Relaxed crystal structures

LuYCu2S4 (P3m1), relaxed in r2SCAN:
{"group": "P3m1", "cell": {"a": 3.875, "c": 12.185}, "sites": [["Lu", "1a", 0, 0, 0], ["Y", "1a", 0, 0, 0.5006], ["Cu", "1c", "2/3", "1/3", 0.1942], ["Cu", "1c", "2/3", "1/3", 0.6987], ["S", "1b", "1/3", "2/3", 0.1323], ["S", "1b", "1/3", "2/3", 0.6386], ["S", "1c", "2/3", "1/3", 0.3815], ["S", "1c", "2/3", "1/3", 0.8867]]}

YBiCu2S4 (P3m1), relaxed in r2SCAN:
{"group": "P3m1", "cell": {"a": 3.936, "c": 12.479}, "sites": [["Bi", "1a", 0, 0, 0], ["Y", "1a", 0, 0, 0.5015], ["Cu", "1c", "2/3", "1/3", 0.2063], ["Cu", "1c", "2/3", "1/3", 0.6932], ["S", "1b", "1/3", "2/3", 0.1484], ["S", "1b", "1/3", "2/3", 0.6372], ["S", "1c", "2/3", "1/3", 0.3895], ["S", "1c", "2/3", "1/3", 0.8766]]}

YBiCu2S4 (Pm), relaxed in r2SCAN:
{"group": "Pm", "cell": {"a": 6.826, "b": 3.919, "c": 6.248, "beta": 90.04}, "sites": [["Bi", "1a", 0, 0, 0], ["Y", "1b", 0.5103, 0.5, 0.0615], ["Cu", "1a", 0.6686, 0, 0.4332], ["Cu", "1b", 0.1746, 0.5, 0.4219], ["S", "1a", 0.3428, 0, 0.3122], ["S", "1b", 0.8357, 0.5, 0.3166], ["S", "1a", 0.6588, 0, 0.8001], ["S", "1b", 0.1875, 0.5, 0.7869]]}

LaBiCu2S4 (Pm), relaxed in r2SCAN:
{"group": "Pm", "cell": {"a": 6.945, "b": 4.01, "c": 6.366, "beta": 89.88}, "sites": [["Bi", "1a", 0, 0, 0], ["La", "1b", 0.5097, 0.5, 0.0587], ["Cu", "1a", 0.6754, 0, 0.4289], ["Cu", "1b", 0.1738, 0.5, 0.4252], ["S", "1a", 0.3418, 0, 0.3278], ["S", "1b", 0.8439, 0.5, 0.3172], ["S", "1a", 0.6754, 0, 0.7882], ["S", "1b", 0.1732, 0.5, 0.7854]]}

YBiCu2S4 (P2/m), relaxed in r2SCAN:
{"group": "P2/m", "cell": {"a": 6.961, "b": 3.946, "c": 6.223, "beta": 90.05}, "sites": [["Bi", "1a", 0, 0, 0], ["Y", "1e", 0.5, 0.5, 0], ["Cu", "2m", 0.6687, 0, 0.3874], ["S", "2m", 0.344, 0, 0.2477], ["S", "2n", 0.8191, 0.5, 0.2597]]}

CaCu2ThS4 (P-3m1), relaxed in r2SCAN:
{"group": "P-3m1", "cell": {"a": 4.015, "c": 12.289}, "sites": [["Ca", "1a", 0, 0, 0], ["Th", "1b", 0, 0, 0.5], ["Cu", "2d", "2/3", "1/3", 0.1858], ["S", "2d", "1/3", "2/3", 0.1373], ["S", "2d", "2/3", "1/3", 0.376]]}

KCu2AsS4 (I-42m), relaxed in r2SCAN:
{"group": "I-42m", "cell": {"a": 6.193, "c": 8.711}, "sites": [["Cu", "4d", 0, 0.5, 0.25], ["K", "2a", 0, 0, 0], ["As", "2b", 0, 0, 0.5], ["S", "8i", 0.1987, 0.1987, 0.3452]]}

YBiCu2S4 (P3m1), relaxed in PBEsol:
{"group": "P3m1", "cell": {"a": 3.893, "c": 12.324}, "sites": [["Bi", "1a", 0, 0, 0], ["Y", "1a", 0, 0, 0.5016], ["Cu", "1c", "2/3", "1/3", 0.2036], ["Cu", "1c", "2/3", "1/3", 0.6898], ["S", "1b", "1/3", "2/3", 0.1506], ["S", "1b", "1/3", "2/3", 0.6381], ["S", "1c", "2/3", "1/3", 0.3879], ["S", "1c", "2/3", "1/3", 0.8742]]}
